Relaxed structures: amorphous SiO2/HfO2 with an oxide layer of 75% Zr and 25% Cs

Each slab has the added oxide between SiO2 below and HfO2 above. Learned potentials melted, quenched and relaxed it. DFT then relaxed only its middle, for up to 12 steps.

A slab (Cs2Hf24O109Si24Zr6), relaxed in r2SCAN:
165
Lattice="10.5 0 0 0 10.5 0 0 0 29" pbc="T T F"
O 7.487 4.775 5.022
O 4.785 4.361 5.131
O 6.222 2.207 5.294
O 2.153 3.563 5.491
O 9.976 4.324 5.455
O 9.567 6.902 5.487
Si 6.265 3.812 5.58
O 1.538 8.068 5.707
O 0.274 1.742 5.781
Si 8.825 5.439 5.785
O 8.296 1.01 5.948
O 9.984 9.557 5.876
O 6.051 10.086 5.854
Si 0.625 3.317 6.025
Si 3.409 4.463 6.014
O 2.889 5.972 6.036
O 4.306 8.141 6.111
Si 10.488 8.053 6.225
Si 6.728 1.001 6.278
Si 9.77 0.587 6.368
Si 2.859 7.511 6.476
Si 5.507 8.925 6.857
O 6.395 3.799 7.201
O 8.242 5.737 7.271
O 6.797 7.999 7.295
O 3.838 4.085 7.548
O 0.604 3.731 7.579
O 6.477 1.127 7.906
O 0.049 7.833 7.877
O 9.853 0.628 7.975
Si 7.15 6.618 8.088
O 2.609 7.785 8.059
Si 5.287 4.387 8.21
O 4.895 9.647 8.176
O 5.663 5.964 8.276
Si 1.335 8.187 8.921
Si 5.887 0.136 9.032
Si 0.884 3.519 9.183
O 1.239 9.773 9.22
Si 0.228 0.515 9.301
O 1.08 1.852 9.504
O 9.801 3.681 9.637
O 7.292 10.011 9.611
O 5.498 4.203 9.794
O 7.215 6.548 9.798
O 1.954 4.373 9.888
O 5.193 0.807 10.343
O 7.895 2.099 10.323
Si 5.769 5.777 10.358
O 4.441 6.744 10.415
O 1.791 7.608 10.386
O 9.681 0.175 10.553
Si 8.094 0.499 10.636
Si 8.931 3.222 10.866
Si 3.166 7.322 11.248
O 8.696 4.606 11.759
Si 5.733 1.044 11.894
O 5.934 5.321 11.949
O 7.223 0.324 12.023
O 3.759 8.646 12.026
O 9.718 2.541 12.197
O 5.859 2.603 12.248
Cs 1.87 1.327 12.321
O 3.637 3.929 12.351
O 0.882 4.473 12.486
O 2.71 6.382 12.469
Si 5.235 4.032 12.703
Si 9.863 4.073 12.833
O 4.681 0.372 12.917
Si 2.401 4.867 12.868
Cs 7.904 7.226 13.209
Si 4.114 9.405 13.429
O 5.502 4.218 14.285
O 9.437 4.464 14.3
O 2.758 9.585 14.289
O 5.292 8.845 14.408
O 2.447 4.676 14.463
O 0.333 8.611 15.593
O 7.551 0.37 16.038
O 7.538 5.697 16.094
O 0.505 0.486 16.221
O 7.6 3.143 16.196
O 0.6 3.187 16.223
Zr 5.941 4.448 16.202
O 7.68 8.354 16.18
Zr 2.002 9.575 16.167
Zr 5.915 9.62 16.199
Zr 9.323 4.378 16.288
Zr 2.139 4.586 16.36
Hf 9.324 9.595 16.402
O 4.1 0.073 16.501
O 0.513 5.773 16.512
O 4.09 5.402 16.588
Hf 7.537 1.758 17.67
O 2.596 2.849 17.744
O 5.55 2.842 17.659
Hf 7.569 7.027 17.733
O 5.597 8.11 17.671
Hf 0.664 1.838 17.765
O 2.29 8.097 17.762
O 9.343 2.905 17.908
O 9.507 8.179 17.935
O 9.219 0.314 18.112
O 2.179 0.291 18.169
O 6.009 0.281 18.189
O 9.13 5.55 18.204
O 6.022 5.554 18.231
Hf 4.093 1.322 18.268
O 2.266 5.501 18.384
Zr 4.114 6.628 18.38
Hf 0.492 6.657 18.444
O 7.466 2.765 19.516
O 7.5 8.07 19.509
O 0.687 2.868 19.607
Hf 2.408 3.909 19.718
Hf 5.876 4.025 19.681
Hf 9.219 4.047 19.707
Hf 2.257 9.315 19.651
Hf 5.89 9.313 19.68
Hf 9.323 9.441 19.715
O 4.114 2.799 19.833
O 4.059 8.12 19.778
O 0.634 8.08 19.861
O 4.072 0.132 20.003
O 0.418 5.367 20.102
O 4.136 5.358 20.076
O 0.527 0.048 20.18
O 7.584 10.473 20.238
O 7.572 5.175 20.253
O 2.315 4.153 21.799
O 5.817 4.15 21.798
O 9.312 4.152 21.797
O 2.319 9.403 21.803
O 5.812 9.402 21.797
O 9.314 9.401 21.8
O 2.314 1.431 21.995
O 5.813 1.43 21.996
O 9.314 1.428 21.994
O 2.315 6.681 21.994
O 5.815 6.679 21.991
O 9.315 6.68 21.994
Hf 0.564 0.318 22.284
Hf 4.063 0.316 22.285
Hf 7.562 0.317 22.282
Hf 0.564 5.568 22.281
Hf 4.064 5.567 22.28
Hf 7.564 5.567 22.28
Hf 2.314 2.904 23.384
Hf 5.814 2.904 23.384
Hf 9.313 2.905 23.381
Hf 2.316 8.152 23.386
Hf 5.815 8.153 23.382
Hf 9.315 8.153 23.385
O 0.563 1.759 23.809
O 4.062 1.757 23.811
O 7.564 1.758 23.806
O 0.561 4.2 23.755
O 4.065 4.199 23.756
O 7.564 4.201 23.758
O 0.566 7.008 23.808
O 4.066 7.006 23.807
O 7.565 7.008 23.806
O 0.563 9.449 23.759
O 4.068 9.448 23.762
O 7.562 9.45 23.756

A slab (Cs2Hf24O109Si24Zr6), relaxed in r2SCAN:
165
Lattice="10.5 0 0 0 10.5 0 0 0 30" pbc="T T F"
O 8.751 1.072 5.452
O 0.899 1.515 5.568
O 9.747 3.645 5.659
O 7.981 8.925 5.729
O 6.188 0.344 5.929
O 9.071 6.394 5.936
O 3.649 1.097 5.983
Si 9.928 2.061 6.039
Si 7.746 10.481 6.169
O 7.373 4.471 6.308
Si 8.949 4.845 6.441
Si 2.13 1.106 6.567
Si 8.864 7.868 6.611
O 10.311 8.581 6.69
Si 5.07 1.144 6.782
O 5.533 2.681 6.948
O 1.906 10.106 7.144
Si 6.373 3.944 7.458
O 9.815 1.931 7.668
O 2.064 2.247 7.7
O 8.029 0.079 7.775
O 5.334 5.141 7.799
Si 0.784 9.171 7.827
O 9.45 4.824 7.998
O 8.181 7.773 8.096
O 4.922 0.519 8.282
O 1.421 7.861 8.512
Si 9.256 0.728 8.607
O 7.304 3.575 8.752
O 10.433 10.126 8.839
O 3.167 4.187 8.949
Si 4.35 5.271 9.068
O 3.718 6.763 9.147
Si 2.384 2.801 9.164
Si 8.481 4.568 9.282
Si 2.125 6.961 9.634
Si 7.85 7.41 9.617
O 1.167 5.656 9.719
O 7.598 5.845 9.691
Si 4.709 0.804 9.839
O 3.534 1.919 9.947
O 8.711 1.338 10.017
O 1.086 2.996 10.053
O 5.099 4.916 10.45
O 6.551 8.063 10.389
O 9.461 4.282 10.516
O 9.172 7.774 10.49
O 4.061 9.978 10.518
O 6.173 1.035 10.584
Si 0.581 4.441 10.623
O 2.065 7.635 11.109
Si 7.678 0.884 11.199
O 8.303 9.953 11.617
Si 8.989 8.525 11.91
Si 5.267 5.053 12.045
Si 6.225 7.917 11.998
O 1.118 4.644 12.104
Si 4.027 10.032 12.133
O 5.272 6.668 12.395
O 6.723 4.571 12.509
Si 1.579 8.294 12.492
O 10.479 8.629 12.532
O 4.212 1.052 12.617
O 5.329 9.149 12.6
O 7.713 1.532 12.731
O 7.723 7.805 12.716
O 2.593 9.549 12.713
O 4.106 4.258 12.845
O 9.372 3.391 13.415
Zr 3.776 2.514 13.822
O 1.906 7.406 13.812
Zr 0.503 4.196 13.935
Zr 7.566 3.782 14.112
Si 8.24 0.816 14.166
O 9.762 0.39 14.346
O 1.783 2.529 14.287
O 10.187 6.064 14.323
O 5.693 2.898 14.692
O 7.025 10.397 14.766
Si 0.978 6.736 14.973
O 8.088 2.037 15.308
O 4.053 1.17 15.416
Cs 4.412 7.944 15.37
O 1.875 5.421 15.483
Zr 0.367 1.475 15.738
Hf 6.086 1.299 15.893
O 7.91 4.611 15.854
O 0.005 3.551 15.994
O 0.677 7.724 16.187
O 1.55 10.496 16.186
Cs 8.188 7.373 16.882
O 2.167 2.498 17.111
Hf 3.093 0.719 17.165
Zr 8.631 3.416 17.35
Zr 1.635 4.41 17.291
O 5.114 0.209 17.366
O 9.902 1.578 17.608
O 6.882 2.065 17.647
O 2.457 6.425 18.034
Hf 1.218 8.124 18.052
O 2.858 9.409 18.218
O 10.403 4.52 18.281
O 7.405 4.61 18.478
O 0.033 9.682 18.822
O 3.22 4.254 18.951
O 6.942 9.849 19.039
Hf 5.833 0.993 19.06
O 10.344 7.14 19.075
O 3.59 1.225 19.245
Hf 10.277 1.115 19.63
O 9.005 2.742 19.831
Hf 3.218 6.273 19.899
O 4.612 7.879 19.966
O 1.192 2.635 20.158
O 5.467 2.691 20.219
O 1.99 7.946 20.226
Hf 3.189 9.605 20.209
Hf 3.236 2.936 20.34
Hf 6.763 4.272 20.261
Hf 10.294 4.299 20.276
Hf 9.958 8.565 20.435
O 8.171 7.799 20.491
Hf 6.435 8.662 20.451
O 5.087 5.355 20.735
O 9.001 0.012 20.779
O 1.528 0.09 20.817
O 1.643 5.266 20.827
O 5.117 10.361 20.813
O 8.569 5.149 20.881
O 3.34 3.982 22.437
O 6.841 3.984 22.435
O 10.348 3.99 22.44
O 3.342 9.234 22.433
O 6.846 9.233 22.433
O 10.341 9.239 22.435
O 3.343 1.26 22.63
O 6.845 1.26 22.629
O 10.344 1.267 22.626
O 3.343 6.509 22.631
O 6.845 6.51 22.63
O 10.345 6.515 22.629
Hf 1.591 0.149 22.915
Hf 5.093 0.147 22.917
Hf 8.595 0.147 22.918
Hf 1.593 5.397 22.924
Hf 5.093 5.396 22.92
Hf 8.595 5.398 22.919
Hf 3.343 2.731 24.02
Hf 6.844 2.731 24.018
Hf 10.344 2.733 24.021
Hf 3.344 7.983 24.017
Hf 6.845 7.982 24.018
Hf 10.345 7.985 24.019
O 1.592 1.583 24.444
O 5.094 1.583 24.443
O 8.595 1.584 24.446
O 1.594 4.026 24.4
O 5.092 4.024 24.393
O 8.591 4.025 24.39
O 1.594 6.837 24.447
O 5.094 6.834 24.444
O 8.595 6.834 24.446
O 1.592 9.277 24.388
O 5.093 9.275 24.389
O 8.592 9.276 24.393

A slab (Cs2Hf24O109Si24Zr6), relaxed in r2SCAN:
165
Lattice="10.5 0 0 0 10.5 0 0 0 30" pbc="T T F"
O 8.5 3.417 5.134
O 6.526 1.433 5.653
Si 7.221 2.867 6.054
O 3.839 0.305 6.222
O 5.876 3.805 6.267
Si 9.366 3.855 6.524
Si 5.399 0.698 6.619
O 0.466 3.497 6.744
O 9.153 5.465 6.676
O 6.089 9.77 6.887
O 1.533 9.385 7.073
Si 2.679 0.043 7.37
O 8.234 2.994 7.406
O 3.312 3.668 7.367
O 7.688 7.738 7.464
O 1.906 1.447 7.602
Si 4.943 3.433 7.577
Si 1.785 3.06 7.669
O 5.182 1.82 7.809
Si 8.811 6.591 7.797
O 10.291 7.312 7.989
Si 6.584 8.789 8.054
Si 1.046 8.331 8.252
O 2.461 7.602 8.696
O 5.242 8.067 8.677
O 3.459 9.999 8.716
O 5.672 4.279 8.757
O 8.081 5.749 8.994
O 7.314 9.8 9.103
O 1.367 3.552 9.165
Si 3.756 8.474 9.248
O 0.505 9.265 9.466
Si 6.777 5.027 9.679
O 5.895 6.166 10.453
Si 1.594 3.665 10.747
Si 7.685 9.667 10.697
O 7.462 4.12 10.846
O 3.717 8.475 10.834
O 3.194 3.618 10.928
Si 0.267 9.556 11.02
O 9.21 10.025 11.071
O 7.311 8.176 11.307
O 1.076 5.015 11.427
O 6.86 0.247 11.538
O 1.352 0.098 11.621
O 5.11 2.118 11.603
O 0.814 2.513 11.614
Si 6.319 6.963 11.782
O 0.409 8.238 11.927
Si 3.969 3.093 12.246
Si 7.918 4.562 12.343
Si 5.656 0.852 12.405
Si 3.998 8.688 12.402
O 9.324 5.304 12.467
Si 1.477 1.399 12.607
O 5.137 7.553 12.723
O 4.613 10.145 12.683
O 6.893 5.796 12.787
Si 0.382 5.131 12.905
O 2.947 2 12.973
O 4.502 4.218 13.224
O 7.821 3.3 13.318
O 2.695 8.499 13.288
Si 1.155 7.98 13.356
O 1.12 6.402 13.547
O 6.121 1.353 13.871
O 0.87 0.924 14.025
O 0.486 4.04 14.083
Cs 7.92 9.395 14.237
Si 7.036 2.555 14.544
O 0.365 8.666 14.557
Zr 5.384 5.427 14.759
O 3.703 6.305 15.186
O 6.153 3.628 15.321
O 6.758 6.807 15.258
O 8.002 1.757 15.521
Si 0.679 0.726 15.639
O 9.987 6.275 15.951
Cs 3.717 2.217 16.069
Zr 0.226 4.427 16.087
O 9.815 10.479 16.096
O 0.42 2.237 16.228
O 1.836 0.049 16.546
Zr 10.434 8.079 16.464
O 1.861 7.94 17.034
O 1.906 4.763 17.081
O 5.282 5.453 17.108
Hf 3.469 6.766 17.066
Hf 9.066 1.729 17.19
O 9.046 3.806 17.157
Zr 6.861 7.183 17.168
O 8.515 8.415 17.187
O 5.085 8.172 17.294
O 7.709 0.769 18.432
Hf 1.837 9.895 18.505
O 3.682 0.42 18.591
O 10.372 0.516 18.607
O 7.344 5.885 18.702
O 0.108 8.505 18.847
O 3.621 3.219 18.91
O 0.046 5.652 18.886
O 3.431 5.783 18.893
O 0.09 3.09 19.026
O 7.039 3.307 18.984
Zr 5.329 4.487 19.037
O 3.299 8.445 19.066
O 6.968 8.543 19.114
Zr 5.067 9.449 19.129
Hf 1.781 4.409 19.206
Hf 8.882 4.434 19.236
Hf 8.837 9.605 19.157
O 1.833 0.54 20.263
Hf 3.636 1.753 20.328
O 5.48 0.563 20.352
Hf 0.108 1.648 20.443
Hf 7.13 1.783 20.379
Hf 0.101 7.033 20.438
O 5.394 5.843 20.494
Hf 3.4 7.034 20.541
Hf 7.121 6.996 20.504
O 8.821 0.522 20.693
O 1.76 5.742 20.738
O 8.803 5.834 20.754
O 8.857 8.345 20.841
O 1.879 3.019 20.866
O 5.304 3.05 20.875
O 8.818 3.092 20.865
O 5.171 8.333 20.89
O 1.741 8.241 20.988
O 0.059 1.908 22.566
O 3.556 1.901 22.568
O 7.053 1.905 22.571
O 0.057 7.158 22.567
O 3.558 7.152 22.559
O 7.058 7.156 22.563
O 0.056 4.435 22.765
O 3.557 4.427 22.755
O 7.059 4.431 22.758
O 0.059 9.684 22.753
O 3.559 9.679 22.762
O 7.06 9.684 22.756
Hf 1.804 3.316 23.05
Hf 5.307 3.312 23.049
Hf 1.808 8.566 23.045
Hf 5.309 8.566 23.046
Hf 8.809 8.567 23.046
Hf 8.808 3.318 23.052
Hf 0.059 0.651 24.148
Hf 3.559 5.9 24.143
Hf 7.059 5.903 24.146
Hf 3.558 0.65 24.152
Hf 7.059 0.649 24.151
Hf 0.058 5.905 24.152
O 1.804 1.943 24.524
O 5.304 1.945 24.528
O 8.81 1.943 24.522
O 1.81 7.195 24.518
O 5.307 7.195 24.517
O 8.807 7.197 24.52
O 1.81 4.754 24.576
O 5.308 4.753 24.569
O 8.806 4.755 24.58
O 1.807 10.001 24.574
O 5.311 10.003 24.573
O 8.809 10.002 24.574

A slab (Cs2Hf24O109Si24Zr6), relaxed in r2SCAN:
165
Lattice="10.5 0 0 0 10.5 0 0 0 29" pbc="T T F"
O 1.021 2.878 5.024
O 8.848 3.365 5.004
O 9.662 0.844 5.155
O 3.728 3.622 5.19
O 1.872 5.429 5.211
O 8.555 5.945 5.234
O 8.934 8.699 5.152
O 5.6 1.878 5.492
Si 10.038 2.383 5.544
O 6.349 4.383 5.486
Si 2.183 3.877 5.62
Si 7.954 4.515 5.75
O 3.03 7.819 5.838
Si 5.149 3.364 5.938
Si 8.817 10.15 5.887
Si 9.135 7.288 5.953
O 4.617 9.996 6.007
O 7.244 10.468 6.003
O 0.26 7.228 6.131
Si 1.817 6.752 6.166
Si 5.798 0.552 6.383
Si 4.233 8.568 6.673
O 5.679 7.827 6.868
O 10.024 2.492 7.172
O 2.139 3.711 7.241
O 8.223 7.359 7.312
O 8.171 4.303 7.366
O 9.385 9.998 7.388
O 4.959 3.397 7.566
O 2.187 6.271 7.678
O 5.723 0.973 7.965
Si 6.803 7.678 8.037
Si 9.48 3.697 8.114
O 0.044 4.913 8.217
O 3.749 8.803 8.187
O 1.15 9.013 8.185
Si 1.66 4.864 8.273
Si 10.202 9.527 8.669
Si 5.354 2.377 8.764
O 6.446 6.425 8.988
O 6.913 9.013 8.965
Si 2.496 9.254 9.051
O 2.63 0.323 9.233
O 9.289 3.117 9.577
O 9.355 8.439 9.618
O 10.29 0.293 9.693
O 4.097 2.307 9.758
O 6.515 2.974 9.765
O 2.176 4.607 9.802
Si 7.888 8.849 10.256
Si 3.221 1.161 10.476
Si 6.008 6.603 10.532
O 2.333 8.477 10.458
O 4.478 7.073 10.577
Si 9.515 3.377 11.14
O 7.135 7.679 11.149
Si 9.704 0.343 11.201
Si 6.574 3.671 11.248
O 8.187 10.173 11.153
O 1.944 1.735 11.262
O 6.032 5.197 11.269
O 4.168 0.207 11.39
Si 1.843 4.684 11.415
Si 3.167 7.488 11.428
O 0.215 4.388 11.508
O 8.123 3.907 11.725
O 9.75 1.895 11.779
O 2.121 6.277 11.826
O 0.111 10.185 12.329
O 5.769 2.884 12.379
O 2.593 3.945 12.618
O 3.69 8.125 12.795
Hf 1.274 1.251 13.088
Cs 9.617 7.261 13.092
Hf 3.961 10.066 13.266
O 3.242 1.53 13.645
Zr 4.441 3.163 13.835
O 2.039 10.01 13.917
O 4.245 5.032 14.402
O 0.191 1.937 14.621
O 0.561 4.957 14.622
Zr 2.385 5.827 14.576
O 1.578 7.648 14.662
O 5.207 9.889 14.708
Si 1.442 9.147 15.19
O 10.398 9.579 15.319
O 5.362 2.246 15.372
Zr 9.364 0.713 15.836
Hf 0.196 3.603 15.947
O 7.64 10.356 15.991
Cs 6.398 6.633 16.065
O 8.795 2.661 16.171
Zr 5.681 0.516 16.276
O 1.98 3.052 16.507
O 2.594 5.945 16.477
O 2.269 9.616 16.484
O 9.932 4.279 17.747
O 5.976 9.141 17.673
O 9.531 0.735 17.87
O 4.251 1.035 17.852
O 6.872 1.262 17.998
O 7.052 4.527 17.965
O 8.966 8.261 17.988
O 4.338 4.543 18.09
Hf 3.08 2.886 18.185
Zr 8.124 3.008 18.19
O 3.61 8.063 18.344
Hf 7.801 9.82 18.303
Zr 2.893 6.121 18.417
Hf 2.798 9.961 18.386
O 1.813 1.369 18.816
O 1.008 6.609 18.988
O 1.942 4.255 19.147
O 1.095 9.511 19.324
O 6.458 6.644 19.388
Hf 10.152 8.006 19.515
Hf 0.083 0.876 19.614
Hf 0.075 4.771 19.568
Hf 5.726 4.777 19.563
Hf 5.316 8.218 19.553
Hf 5.543 1.219 19.687
O 9.578 2.801 19.895
O 6.722 2.906 19.895
O 4.092 2.684 20.041
O 6.601 9.887 19.957
O 4.079 6.264 20.127
O 9.28 6.256 20.125
O 9.194 9.879 20.072
O 4.012 9.995 20.069
O 5.24 1.091 21.736
O 10.488 1.088 21.716
O 5.238 4.59 21.735
O 10.488 4.583 21.72
O 5.241 8.085 21.734
O 10.488 8.089 21.718
O 2.712 1.087 21.923
O 7.959 1.085 21.919
O 2.714 4.584 21.925
O 7.959 4.586 21.913
O 2.715 8.089 21.924
O 7.96 8.084 21.91
Hf 3.83 2.835 22.221
Hf 9.077 2.836 22.198
Hf 3.831 6.337 22.218
Hf 9.079 6.335 22.198
Hf 3.829 9.838 22.217
Hf 9.076 9.835 22.197
Hf 1.236 1.085 23.306
Hf 6.495 1.083 23.317
Hf 1.24 4.582 23.308
Hf 6.496 4.585 23.314
Hf 1.239 8.086 23.305
Hf 6.497 8.082 23.313
O 2.387 2.833 23.742
O 5.201 2.839 23.694
O 7.644 2.836 23.731
O 10.445 2.835 23.673
O 2.386 6.335 23.735
O 5.2 6.337 23.694
O 7.644 6.335 23.729
O 10.446 6.336 23.672
O 2.385 9.836 23.738
O 5.2 9.838 23.689
O 7.643 9.829 23.731
O 10.444 9.841 23.671

A slab (Cs2Hf24O109Si24Zr6), relaxed in r2SCAN:
165
Lattice="10.5 0 0 0 10.5 0 0 0 30" pbc="T T F"
O 0.013 8.662 5.346
O 0.058 4.29 5.354
O 8.322 10.027 5.424
O 9.067 2.102 5.462
O 1.52 6.485 5.596
O 8.272 7.332 5.619
O 6.614 1.457 5.743
O 2.605 4.09 5.719
O 2.578 8.879 5.685
O 8.034 4.657 5.816
Si 9.26 3.594 6.023
Si 9.034 8.709 5.995
Si 8.101 0.973 6.098
Si 1.323 4.971 6.093
Si 1.286 8.006 6.074
O 4.821 10.1 6.109
O 4.25 2.17 6.203
O 4.728 7.453 6.24
O 4.949 4.838 6.541
Si 3.943 8.838 6.536
Si 5.319 1.043 6.599
Si 3.852 3.66 6.631
Si 8.076 6.075 6.623
Si 5.199 6.271 7.246
O 6.773 6.34 7.507
O 9.481 3.463 7.64
O 9.126 8.83 7.62
O 8.233 0.871 7.721
O 1.112 4.947 7.721
O 9.29 6.03 7.704
O 1.049 8.034 7.686
O 3.565 8.89 8.115
O 5.707 0.946 8.189
O 3.523 3.583 8.191
Si 10.117 4.784 8.344
Si 10.39 8.672 8.622
O 4.507 6.543 8.693
Si 7.152 0.854 8.94
O 1.491 1.993 8.968
O 0.356 10.117 9.24
Si 3.641 7.749 9.324
Si 2.721 3.004 9.434
O 7.469 2.165 9.829
O 9.838 4.727 9.882
O 10.012 7.792 9.938
O 7.185 10.078 9.946
Si 0.629 1.038 10.007
O 1.964 4.287 10.046
O 2.362 6.979 10.082
O 3.881 2.632 10.506
O 4.455 8.441 10.528
O 9.801 1.701 10.597
Si 2.111 5.588 10.928
O 1.729 0.846 11.22
Si 8.255 2.237 11.29
Si 9.799 4.914 11.459
Si 9.606 7.774 11.507
Si 7.378 9.958 11.56
O 8.984 6.276 11.827
O 3.391 5.337 11.899
O 0.801 5.422 11.899
O 8.331 8.697 11.865
O 6.706 2.799 12.03
O 9.076 3.587 12.05
Si 4.565 8.795 12.093
O 8.079 0.787 12.159
Zr 4.851 3.171 12.172
O 5.958 9.606 12.3
O 0.315 8.177 12.502
O 3.289 9.701 12.505
Si 2.56 0.678 12.588
O 4.579 7.425 12.993
O 3.641 1.781 13.067
Si 4.029 5.905 13.309
O 5.209 4.812 13.423
O 1.425 0.475 13.761
Zr 1.069 9.056 14.143
Cs 7.35 6.615 14.164
O 3.019 5.808 14.549
Cs 9.481 2.008 14.856
O 2.786 8.601 14.946
O 10.026 9.075 15.361
O 3.886 3.358 16.023
O 7.571 0.005 16.467
Zr 3.044 5.146 16.456
O 1.277 3.994 16.641
O 4.739 10.471 16.568
Hf 3.527 1.564 16.712
O 4.672 6.939 16.729
Zr 3.45 8.592 16.749
O 7.579 7.579 16.866
Zr 8.821 9.047 16.938
O 2.126 10.476 16.92
O 1.992 7.117 17.046
Hf 6.317 0.204 17.97
Hf 6.182 6.781 18.157
O 10.469 1.438 18.302
O 4.953 1.889 18.257
O 4.923 4.918 18.344
O 7.498 5.047 18.345
O 2.493 2.075 18.391
O 10.461 8.7 18.386
Zr 0.882 3.627 18.52
O 5.534 8.866 18.518
O 2.401 5.185 18.568
O 7.451 1.898 18.664
O 10.365 5.531 18.656
Hf 1.23 10.437 18.747
Hf 6.344 3.558 18.939
Hf 1.239 6.961 18.928
O 8.132 9.98 18.945
O 2.692 8.793 18.962
O 7.812 7.226 19.544
O 9.615 3.414 19.686
Hf 9.092 1.471 19.83
O 4.915 6.895 19.944
Hf 3.696 1.839 20.002
Hf 3.726 5.225 20.096
Hf 8.816 5.423 20.056
Hf 9.066 8.653 20.207
Hf 4.29 8.797 20.227
O 5.063 0.229 20.386
O 2.186 0.627 20.455
O 4.842 3.427 20.475
O 2.178 3.54 20.538
O 10.335 10.263 20.47
O 10.288 7.139 20.629
O 7.227 4.005 20.715
O 2.253 6.533 20.771
O 7.895 1.179 21.529
O 10.425 1.825 21.762
O 2.957 9.198 21.799
O 10.178 4.956 21.863
O 7.956 6.079 21.948
O 8.128 8.91 22.004
O 4.539 5.293 22.064
O 5.444 8.668 22.145
Hf 1.332 0.117 22.345
Hf 1.047 3.462 22.31
Hf 6.031 3.775 22.331
Hf 6.473 0.013 22.413
O 5.336 1.853 22.486
Hf 0.939 6.724 22.567
O 0.481 8.693 22.682
O 2.36 2.013 22.837
Hf 6.61 7.197 23.093
Hf 9.03 1.698 23.256
O 1.975 4.919 23.316
O 7.664 3.193 23.377
Hf 8.819 5.006 23.473
Hf 3.818 8.833 23.548
Hf 9.203 8.977 23.714
O 6.541 5.269 23.779
O 2.522 7.247 23.774
O 7.853 0.155 23.921
O 10.351 0.249 23.866
Hf 3.946 1.604 23.919
O 10.127 3.387 23.898
Hf 3.829 5.506 23.879
O 9.902 6.666 23.959
O 5.137 10.414 24.039
O 2.624 10.396 24.078
O 4.907 7.219 24.312
O 4.276 3.554 24.393
O 7.669 7.955 24.486
